Relaxed crystal structures

CuGeO3 (P21/c), relaxed in r2SCAN+U:
{"group": "P2_1/c", "cell": {"a": 4.856, "b": 6.765, "c": 6.241, "beta": 93.34}, "sites": [["Cu", "2a", 0, 0, 0], ["Cu", "2c", 0, 0, 0.5], ["Ge", "4e", 0.4975, 0.2027, 0.253], ["O", "4e", 0.1533, 0.1143, 0.2535], ["O", "4e", 0.3263, 0.7001, 0.5008], ["O", "4e", 0.3417, 0.0449, 0.6872]]}

CuCo2O3 (P63mc), relaxed in r2SCAN+U:
{"group": "P6_3mc", "cell": {"a": 2.952, "c": 16.785}, "sites": [["Cu", "2b", "1/3", "2/3", 0], ["Co", "2a", 0, 0, 0.1617], ["Co", "2b", "1/3", "2/3", 0.3343], ["O", "2b", "1/3", "2/3", 0.1105], ["O", "2a", 0, 0, 0.2777], ["O", "2b", "1/3", "2/3", 0.8899]]}

CuMn2O3 (Cm), relaxed in r2SCAN+U:
{"group": "Cm", "cell": {"a": 5.813, "b": 2.965, "c": 8.894, "beta": 106.81}, "sites": [["Cu", "2a", 0, 0, 0], ["Mn", "2a", 0.4499, 0, 0.3113], ["Mn", "2a", 0.2248, 0, 0.6695], ["O", "2a", 0.0918, 0, 0.2169], ["O", "2a", 0.541, 0, 0.5487], ["O", "2a", 0.915, 0, 0.784]]}

CuMn2O3 (Cm), relaxed in HSE06:
{"group": "Cm", "cell": {"a": 5.886, "b": 2.946, "c": 8.86, "beta": 107.12}, "sites": [["Cu", "2a", 0, 0, 0], ["Mn", "2a", 0.4478, 0, 0.3088], ["Mn", "2a", 0.2256, 0, 0.6686], ["O", "2a", 0.0934, 0, 0.2173], ["O", "2a", 0.5471, 0, 0.5486], ["O", "2a", 0.9108, 0, 0.7832]]}

CuFe2O4 (C2/m), relaxed in r2SCAN+U:
{"group": "C2/m", "cell": {"a": 5.846, "b": 3.077, "c": 9.312, "beta": 110.29}, "sites": [["Cu", "2a", 0, 0, 0], ["Fe", "4i", 0.5693, 0, 0.3303], ["O", "4i", 0.4523, 0, 0.1231], ["O", "4i", 0.2817, 0, 0.3846]]}

CuMn2O3 (C2/m), relaxed in r2SCAN+U:
{"group": "C2/m", "cell": {"a": 5.736, "b": 2.973, "c": 8.551, "beta": 106.97}, "sites": [["Cu", "2a", 0, 0, 0], ["Mn", "4i", 0.1861, 0, 0.6642], ["O", "2d", 0, 0.5, 0.5], ["O", "4i", 0.0977, 0, 0.2253]]}

CuMn2O3 (P-1), relaxed in r2SCAN+U:
{"group": "P-1", "cell": {"a": 3.236, "b": 6.059, "c": 8.522, "alpha": 90.34, "beta": 105.1, "gamma": 61.11}, "sites": [["Cu", "1a", 0, 0, 0], ["Cu", "1c", 0, 0.5, 0], ["Mn", "2i", 0.3798, 0.9028, 0.6614], ["Mn", "2i", 0.3892, 0.4019, 0.6671], ["O", "2i", -0.0291, 0.231, 0.5076], ["O", "2i", 0.8034, 0.0277, 0.7751], ["O", "2i", 0.8104, 0.5636, 0.7732]]}
